Relaxed crystal structures

Li4Fe5(PO4)6 (P-1), relaxed in r2SCAN+U:
{"group": "P-1", "cell": {"a": 8.498, "b": 8.391, "c": 8.543, "alpha": 61.55, "beta": 60.49, "gamma": 61.08}, "sites": [["Li", "2i", 0.3508, 0.7718, 0.119], ["Li", "2i", 0.0681, 0.1968, 0.8115], ["Fe", "2i", 0.1464, 0.145, 0.1417], ["Fe", "2i", 0.3506, 0.3537, 0.355], ["Fe", "1h", 0.5, 0.5, 0.5], ["P", "2i", 0.5255, 0.9402, 0.2582], ["P", "2i", 0.2542, 0.5428, 0.9658], ["P", "2i", 0.955, 0.2459, 0.55], ["O", "2i", 0.3836, 0.9408, 0.1981], ["O", "2i", 0.2761, 0.3352, 1.0111], ["O", "2i", 1.0102, 0.1897, 0.3821], ["O", "2i", 0.4436, 0.1067, 0.3327], ["O", "2i", 0.3042, 0.5518, 0.1126], ["O", "2i", 0.0998, 0.3204, 0.5294], ["O", "2i", 0.7155, 0.957, 0.0942], ["O", "2i", 0.0501, 0.6838, 0.984], ["O", "2i", 0.9434, 0.0849, 0.7434], ["O", "2i", 0.5726, 0.7424, 0.4097], ["O", "2i", 0.3934, 0.5995, 0.7624], ["O", "2i", 0.75, 0.3962, 0.5786]]}

Li4Fe5(PO4)6 (P-1), relaxed in r2SCAN:
{"group": "P-1", "cell": {"a": 8.453, "b": 8.324, "c": 8.428, "alpha": 62.84, "beta": 61.57, "gamma": 62.17}, "sites": [["Li", "2i", 0.3427, 0.7766, 0.1134], ["Li", "2i", 0.0685, 0.1959, 0.81], ["Fe", "2i", 0.1443, 0.1425, 0.1419], ["Fe", "2i", 0.3525, 0.3564, 0.3575], ["Fe", "1h", 0.5, 0.5, 0.5], ["P", "2i", 0.5251, 0.9423, 0.2565], ["P", "2i", 0.2531, 0.5436, 0.965], ["P", "2i", 0.9545, 0.2469, 0.5478], ["O", "2i", 0.3855, 0.9435, 0.1902], ["O", "2i", 0.257, 0.3411, 0.0174], ["O", "2i", 0.0113, 0.1798, 0.3842], ["O", "2i", 0.4451, 0.1105, 0.3302], ["O", "2i", 0.3102, 0.5514, 0.1101], ["O", "2i", 0.1002, 0.3225, 0.5263], ["O", "2i", 0.7173, 0.9549, 0.0988], ["O", "2i", 0.0573, 0.696, 0.9764], ["O", "2i", 0.9368, 0.0946, 0.745], ["O", "2i", 0.5647, 0.746, 0.4093], ["O", "2i", 0.3955, 0.585, 0.7608], ["O", "2i", 0.7518, 0.3974, 0.5668]]}

LiFeO(SO4) (Pnma), relaxed in r2SCAN+U:
{"group": "Pnma", "cell": {"a": 6.988, "b": 6.542, "c": 7.52}, "sites": [["Li", "4b", 0, 0, 0.5], ["Fe", "4c", 0.141, 0.25, 0.218], ["S", "4c", 0.8735, 0.25, 0.8595], ["O", "4c", 0.7036, 0.25, 0.9767], ["O", "4c", 0.0507, 0.25, 0.9663], ["O", "8d", 0.871, 0.0685, 0.7432], ["O", "4c", 0.3985, 0.25, 0.166]]}

Li4Fe5(PO4)6 (P1), relaxed in r2SCAN+U:
{"group": "P1", "cell": {"a": 8.427, "b": 8.498, "c": 8.531, "alpha": 61.1, "beta": 62.17, "gamma": 61.45}, "sites": [["Li", "1a", 0, 0, 0], ["Li", "1a", 0.0185, 0.3045, 0.4871], ["Li", "1a", 0.1167, 0.8935, 0.5028], ["Li", "1a", 0.6393, 0.2227, 0.8333], ["Fe", "1a", 0.2115, 0.6038, 0.0087], ["Fe", "1a", 0.3643, 0.7457, 0.1551], ["Fe", "1a", 0.5003, 0.9007, 0.3031], ["Fe", "1a", 0.7063, 0.1127, 0.5192], ["Fe", "1a", 0.9843, 0.4023, 0.796], ["P", "1a", 0.0986, 0.2013, 0.1943], ["P", "1a", 0.3026, 0.0038, 0.6934], ["P", "1a", 0.3893, 0.4987, 0.6164], ["P", "1a", 0.5976, 0.2986, 0.1153], ["P", "1a", 0.8014, 0.7941, 0.9215], ["P", "1a", 0.9104, 0.7287, 0.4071], ["O", "1a", 0.0346, 0.2241, 0.0431], ["O", "1a", 0.0914, 0.7269, 0.2313], ["O", "1a", 0.1069, 0.1618, 0.7187], ["O", "1a", 0.149, 0.37, 0.1565], ["O", "1a", 0.232, 0.43, 0.6625], ["O", "1a", 0.2634, 0.0081, 0.2167], ["O", "1a", 0.2878, 0.8457, 0.89], ["O", "1a", 0.3156, 0.9458, 0.5412], ["O", "1a", 0.3583, 0.5551, 0.777], ["O", "1a", 0.3854, 0.6731, 0.4324], ["O", "1a", 0.436, 0.492, 0.1074], ["O", "1a", 0.472, 0.0578, 0.6384], ["O", "1a", 0.526, 0.152, 0.1334], ["O", "1a", 0.5853, 0.345, 0.5934], ["O", "1a", 0.6165, 0.7893, 0.0916], ["O", "1a", 0.6706, 0.2365, 0.2739], ["O", "1a", 0.7351, 0.8045, 0.3478], ["O", "1a", 0.7537, 0.3138, 0.9222], ["O", "1a", 0.7618, 0.9915, 0.7703], ["O", "1a", 0.8566, 0.6311, 0.8589], ["O", "1a", 0.8998, 0.8616, 0.4865], ["O", "1a", 0.9282, 0.5263, 0.5475], ["O", "1a", 0.9541, 0.1771, 0.3953], ["O", "1a", 0.9604, 0.7782, 0.9755]]}

Li4Fe5(PO4)6 (P-1), relaxed in r2SCAN+U:
{"group": "P-1", "cell": {"a": 8.548, "b": 8.686, "c": 12.084, "alpha": 90.81, "beta": 90.46, "gamma": 89.41}, "sites": [["Li", "2i", 0.7584, 0.2872, 0.1747], ["Li", "2i", 0.2096, 0.7806, 0.1809], ["Li", "2i", 0.6247, 0.7784, 0.2514], ["Li", "2i", 0.9226, 0.9296, 0.2965], ["Fe", "2i", 0.2965, 0.2905, 0.332], ["Fe", "2i", 0.2468, 0.465, 0.1045], ["Fe", "2i", 0.2509, 0.9533, 0.3936], ["Fe", "2i", 0.7569, 0.4619, 0.3837], ["Fe", "2i", 0.7459, 0.9669, 0.1008], ["P", "2i", 0.0979, 0.1111, 0.1512], ["P", "2i", 0.3997, 0.6099, 0.3565], ["P", "2i", 0.6051, 0.113, 0.3505], ["P", "2i", 0.8993, 0.6135, 0.1501], ["P", "2i", 0.033, 0.2511, 0.5002], ["P", "2i", 0.4639, 0.7454, 0.0052], ["O", "2i", 0.9179, 0.1209, 0.1472], ["O", "2i", 0.5788, 0.6201, 0.3553], ["O", "2i", 0.1403, 0.9878, 0.2382], ["O", "2i", 0.347, 0.4879, 0.2684], ["O", "2i", 0.1656, 0.0584, 0.0407], ["O", "2i", 0.335, 0.5593, 0.4663], ["O", "2i", 0.1656, 0.2682, 0.1863], ["O", "2i", 0.3357, 0.767, 0.3169], ["O", "2i", 0.4261, 0.0895, 0.3336], ["O", "2i", 0.0762, 0.6002, 0.1702], ["O", "2i", 0.694, 0.9924, 0.2798], ["O", "2i", 0.8107, 0.4949, 0.2186], ["O", "2i", 0.6464, 0.0913, 0.4719], ["O", "2i", 0.8615, 0.5885, 0.0278], ["O", "2i", 0.638, 0.278, 0.3137], ["O", "2i", 0.8493, 0.7802, 0.185], ["O", "2i", 0.959, 0.1292, 0.5745], ["O", "2i", 0.5575, 0.6298, 0.9375], ["O", "2i", 0.922, 0.3042, 0.4098], ["O", "2i", 0.5636, 0.8298, 0.0931], ["O", "2i", 0.176, 0.1712, 0.4412], ["O", "2i", 0.3292, 0.671, 0.0683], ["O", "2i", 0.0965, 0.3783, 0.5743], ["O", "2i", 0.3861, 0.8543, 0.921]]}

Li4Fe5(PO4)6 (Pc), relaxed in r2SCAN+U:
{"group": "Pn", "cell": {"a": 8.542, "b": 8.697, "c": 12.085, "beta": 90.37}, "sites": [["Li", "2a", 0.758, 0.0384, 0.175], ["Li", "2a", 0.2035, 0.5364, 0.1742], ["Li", "2a", 0.6266, 0.5254, 0.2504], ["Li", "2a", 0.9235, 0.6755, 0.2976], ["Fe", "2a", 0.2891, 0.0327, 0.3235], ["Fe", "2a", 0.2437, 0.22, 0.1025], ["Fe", "2a", 0.2491, 0.6981, 0.3928], ["Fe", "2a", 0.7528, 0.2109, 0.3848], ["Fe", "2a", 0.7414, 0.7194, 0.1024], ["P", "2a", 0.0945, 0.86, 0.1429], ["P", "2a", 0.3945, 0.3588, 0.3491], ["P", "2a", 0.6011, 0.8597, 0.3491], ["P", "2a", 0.8948, 0.3664, 0.1493], ["P", "2a", 0.0288, -0.0089, 0.4979], ["P", "2a", 0.4586, 0.5043, 0.0019], ["O", "2a", 0.9137, 0.8731, 0.141], ["O", "2a", 0.573, 0.3663, 0.3505], ["O", "2a", 0.1347, 0.7383, 0.2329], ["O", "2a", 0.3396, 0.2361, 0.264], ["O", "2a", 0.1594, 0.8092, 0.0325], ["O", "2a", 0.3264, 0.3082, 0.4593], ["O", "2a", 0.1629, 0.0174, 0.1785], ["O", "2a", 0.3321, 0.5161, 0.3107], ["O", "2a", 0.4222, 0.837, 0.3286], ["O", "2a", 0.0719, 0.3518, 0.1659], ["O", "2a", 0.6915, 0.7411, 0.2789], ["O", "2a", 0.8067, 0.246, 0.2177], ["O", "2a", 0.6359, 0.8343, 0.4708], ["O", "2a", 0.8518, 0.3461, 0.0269], ["O", "2a", 0.6387, 0.0252, 0.3138], ["O", "2a", 0.8488, 0.5319, 0.1855], ["O", "2a", 0.9444, 0.8704, 0.565], ["O", "2a", 0.5422, 0.3856, 0.9276], ["O", "2a", 0.9293, 0.0655, 0.4088], ["O", "2a", 0.569, 0.5688, 0.0917], ["O", "2a", 0.1714, 0.9138, 0.4371], ["O", "2a", 0.3223, 0.4277, 0.063], ["O", "2a", 0.1061, 0.1037, 0.5802], ["O", "2a", 0.3961, 0.6269, 0.9243]]}
